Relaxed crystal structures

Ni2MnIn (Fm-3m), relaxed in PBE:
{"group": "Fm-3m", "cell": {"a": 6.06}, "sites": [["Ni", "8c", 0.25, 0.25, 0.25], ["Mn", "4a", 0, 0, 0], ["In", "4b", 0.5, 0.5, 0.5]]}

MnIn3As4 (P-43m), relaxed in PBE:
{"group": "P-43m", "cell": {"a": 6.058}, "sites": [["Mn", "1a", 0, 0, 0], ["In", "3c", 0, 0.5, 0.5], ["As", "4e", 0.2363, 0.2363, 0.2363]]}

MnNiP (F-43m), relaxed in PBE:
{"group": "F-43m", "cell": {"a": 5.465}, "sites": [["Ni", "4c", 0.25, 0.25, 0.25], ["Mn", "4a", 0, 0, 0], ["P", "4b", 0.5, 0.5, 0.5]]}
